Relaxed surfaces of SY4N2F2 (R-3m)

Miller indices refer to the conventional cell with roughly a = 3.6 Å, c = 37.4 Å. A slab's termination, or an adsorbate's site, needn't be the most stable one. Unless it was free, the lattice is the bulk crystal's, which may come from another functional.

A (0001) slab (2 F, 2 N, 1 S and 4 Y atoms), relaxed in r2SCAN:
9
Lattice="3.5907 0 0 -1.7954 3.1096 0 0 0 26.4095" pbc="T T F"
F 0 0 7.623
Y 0 2.073 8.795
N 1.795 1.037 9.997
Y 0 0 11.422
S 0 2.073 13.205
Y 1.795 1.037 14.987
N 0 0 16.413
Y 0 2.073 17.615
F 1.795 1.037 18.787

A (10-17) slab (8 F, 8 N, 4 S and 16 Y atoms), relaxed in r2SCAN:
36
Lattice="3.5907 0 0 -1.7954 14.5115 0 0 0 25.0056" pbc="T T F"
F 0 6.244 7.387
Y 1.795 7.547 8.134
S 0 12.934 8.137
N 0 9.049 8.399
Y 0 0.514 8.567
Y 1.795 10.881 8.562
N 1.795 2.2 8.829
Y 0 3.765 9.019
F 1.795 5.347 9.194
F 1.795 7.604 10.347
Y 0 9.151 10.731
N 1.795 10.692 10.941
Y 0 12.443 11.044
S 1.795 14.507 11.101
Y 1.795 2.067 11.264
N 0 3.795 11.31
Y 1.795 5.336 11.683
F 0 6.883 11.931
F 0 9.183 13.074
Y 1.795 10.73 13.322
N 0 12.271 13.695
Y 1.795 13.999 13.741
S 1.795 1.559 13.904
Y 0 3.624 13.962
N 1.795 5.374 14.064
Y 0 6.915 14.275
F 1.795 8.462 14.659
F 1.795 10.719 15.812
Y 0 12.301 15.987
N 1.795 13.867 16.176
Y 1.795 1.041 16.439
Y 1.795 5.185 16.443
N 0 7.017 16.607
S 0 3.132 16.868
Y 1.795 8.52 16.872
F 0 9.822 17.619

A (1 0 -1 10) slab (10 F, 10 N, 5 S and 20 Y atoms), relaxed in r2SCAN:
45
Lattice="3.5907 0 0 0 16.2904 0 0 0 25.7811" pbc="T T F"
F 0 15.117 7.658
S 0 8.276 7.837
Y 1.795 13.605 7.79
Y 1.795 10.38 7.905
N 0 12.031 7.85
F 0 1.785 7.98
Y 1.795 3.05 8.611
Y 1.795 6.365 8.594
N 0 4.6 8.708
F 1.795 1.011 9.93
N 1.795 14.12 10.027
Y 0 15.697 9.994
Y 0 12.336 10.238
S 1.795 10.301 10.522
F 1.795 3.391 10.806
Y 0 8.291 10.817
Y 0 4.986 10.996
N 1.795 6.553 10.984
N 0 16.134 12.34
Y 1.795 1.398 12.432
F 0 2.976 12.478
Y 1.795 14.401 12.545
S 0 12.333 12.891
Y 1.795 10.266 13.236
F 0 5.4 13.303
Y 1.795 6.977 13.349
N 0 8.533 13.441
N 1.795 1.823 14.798
Y 0 3.39 14.785
Y 0 0.085 14.964
F 1.795 4.985 14.975
S 1.795 14.366 15.259
Y 0 12.33 15.543
Y 0 8.969 15.788
N 1.795 10.546 15.754
F 1.795 7.365 15.851
N 0 3.776 17.073
Y 1.795 2.01 17.187
Y 1.795 5.326 17.17
F 0 6.591 17.801
S 0 0.1 17.944
N 0 12.636 17.931
Y 1.795 14.286 17.876
Y 1.795 11.062 17.991
F 0 9.549 18.123

A (11-29) slab (14 F, 14 N, 7 S and 28 Y atoms), relaxed in r2SCAN:
63
Lattice="6.2193 0 0 -1.0365 13.6728 0 0 0 27.0958" pbc="T T F"
Y 1.3 11.447 7.714
F 3.561 2.797 8.289
S 2.022 8.987 8.267
Y 5.215 4.224 8.621
N 3.084 12.332 8.612
Y 5.006 13.508 8.726
N 1.023 4.985 9.343
Y 2.708 6.55 9.339
Y 4.128 10.382 9.334
F 1.794 0.885 9.443
F 5.968 2.253 9.521
N 0.039 11.725 9.787
Y 2.145 3.191 10.009
S 5.118 7.957 10.016
Y 2.035 12.924 10.472
N 4.186 4.398 10.69
Y 0.977 9.623 10.85
F 5.256 0.151 10.888
Y -0.027 5.714 11.246
F 3.181 1.503 11.453
N 3.088 10.94 11.48
Y 5.228 2.565 11.83
S 2.061 7.312 11.827
Y 5.183 11.993 11.98
N 1.052 3.65 12.295
Y 4.155 8.904 12.478
F 0.947 13.093 12.523
Y 3.107 4.976 12.874
F 0 0.861 13.083
N -0.004 10.193 13.165
Y 2.072 1.897 13.495
S 5.183 6.6 13.548
Y 2.074 11.304 13.601
N 4.15 3.008 13.931
F 4.146 12.339 14.013
Y 1.04 8.225 14.222
F 3.199 0.108 14.573
Y -0.009 4.296 14.618
N 3.094 9.55 14.801
Y 5.182 1.208 15.115
S 2.085 5.888 15.268
Y 5.137 10.636 15.266
N 1.058 2.26 15.616
F 0.965 11.698 15.643
Y 4.174 7.487 15.849
Y 3.169 3.578 16.246
F 5.11 13.049 16.208
N -0.04 8.802 16.406
Y 2.112 0.277 16.624
S 5.247 5.243 17.08
Y 2.001 10.009 17.087
N 4.108 1.476 17.309
F 4.397 10.948 17.574
F 2.352 12.315 17.653
Y 0.018 2.818 17.762
Y 1.438 6.65 17.757
N 3.123 8.216 17.753
Y 4.323 13.366 18.369
N 1.062 0.869 18.484
Y 5.151 8.977 18.475
S 2.124 4.214 18.829
F 0.585 10.404 18.806
Y 2.846 1.754 19.382

A (11-26) slab (14 F, 14 N, 7 S and 28 Y atoms), relaxed in r2SCAN:
63
Lattice="6.2193 0 0 2.0731 13.0701 0 0 0 28.1299" pbc="T T F"
Y 2.422 0.205 7.642
N 4.209 1.19 8.436
Y 6.144 2.403 8.459
S 5.168 10.866 8.48
F 2.135 3.577 8.794
F 6.17 4.728 9.071
Y 7.283 12.394 9.371
Y 2.137 5.83 9.501
N 1.128 0.761 9.67
Y 5.78 8.511 9.82
N 4.072 6.945 10.066
Y 3.123 1.963 10.222
S 1.996 10.034 10.344
F 5.254 2.911 10.586
F 3.138 4.279 10.992
Y 4.116 11.786 10.962
Y 5.236 5.366 11.116
N 4.158 0.093 11.424
N 1.08 6.471 11.449
Y 6.249 1.208 11.827
Y 3.018 7.948 11.827
S 5.168 9.576 12.2
F 2.027 2.357 12.275
F 6.243 3.881 12.691
Y 7.27 11.257 12.674
Y 2.085 4.932 12.974
N 3.125 12.603 13.168
N 4.139 6.112 13.251
Y 3.127 0.681 13.491
Y 6.181 7.474 13.676
F 5.15 1.817 13.802
S 2.073 9.124 14.065
F 3.143 3.362 14.328
Y 4.184 10.774 14.454
Y 5.166 4.498 14.639
N 6.226 12.137 14.879
N 1.022 5.645 14.962
Y 6.208 0.247 15.156
F 2.049 1.297 15.439
Y 3.095 6.992 15.456
F 6.266 2.821 15.855
S 5.197 8.673 15.93
Y 2.044 3.97 16.303
Y 7.348 10.3 16.303
N 4.134 5.085 16.705
N 3.066 11.778 16.681
Y 5.13 12.883 17.014
F 5.155 0.899 17.138
Y 6.25 6.463 17.168
F 3.038 2.268 17.544
S 2.151 8.215 17.786
Y 5.169 3.216 17.908
N 6.294 11.304 18.064
Y 4.585 9.738 18.31
N 0.945 4.418 18.46
Y 2.009 12.418 18.629
Y 3.083 5.854 18.758
F 2.122 0.45 19.059
F 6.158 1.601 19.335
S 5.198 7.383 19.649
Y 2.149 2.775 19.671
N 4.083 3.988 19.694
Y 5.87 4.973 20.487

A (10-14) slab (16 F, 16 N, 8 S and 32 Y atoms), relaxed in r2SCAN:
72
Lattice="3.5907 0 0 0 26.467 0 0 0 27.1123" pbc="T T F"
S 0 0.169 7.549
Y 1.795 15.525 8.009
Y 1.795 1.969 8.243
F 1.795 21.089 8.217
F 1.795 7.489 8.304
N 0 16.979 8.668
N 0 3.637 8.906
Y 0 8.819 9.178
Y 1.795 18.473 9.246
Y 0 22.259 9.151
Y 1.795 5.108 9.357
N 1.795 10.23 9.655
F 0 19.95 9.79
N 1.795 23.664 9.764
F 0 6.546 9.95
Y 0 12.036 10.042
Y 0 25.434 10.024
S 1.795 14.149 10.278
S 1.795 0.945 10.663
Y 0 16.213 10.961
Y 0 2.959 11.216
F 0 8.557 11.4
F 0 21.89 11.354
N 1.795 17.921 11.482
N 1.795 4.642 11.634
Y 1.795 10.006 11.976
Y 0 19.354 12.146
Y 1.795 23.294 12.053
Y 0 6.073 12.317
N 0 11.494 12.452
N 0 24.737 12.609
F 1.795 7.522 12.824
F 1.795 20.801 12.754
Y 1.795 13.18 12.867
Y 1.795 26.41 13.213
S 0 15.176 13.427
S 0 1.955 13.686
Y 1.795 17.188 13.899
Y 1.795 3.951 14.245
F 1.795 9.609 14.288
F 1.795 22.797 14.359
N 0 18.861 14.503
N 0 5.637 14.66
Y 0 11.058 14.795
Y 0 24.244 14.966
Y 1.795 7.124 15.137
Y 1.795 20.303 15.059
N 1.795 12.488 15.479
N 1.795 25.677 15.63
F 0 8.574 15.712
F 0 21.707 15.758
Y 0 14.172 15.897
Y 0 0.918 16.151
S 1.795 16.185 16.449
S 1.795 2.982 16.834
Y 0 5.095 17.07
Y 0 18.164 17.088
F 0 10.584 17.162
N 1.795 19.934 17.348
F 0 23.648 17.323
N 1.795 6.9 17.457
Y 1.795 12.023 17.756
Y 0 8.312 17.934
Y 1.795 25.124 17.866
Y 0 21.339 17.961
N 0 13.493 18.206
N 0 0.152 18.445
F 1.795 9.642 18.808
Y 1.795 15.161 18.87
F 1.795 22.508 18.896
Y 1.795 1.606 19.104
S 0 16.962 19.564
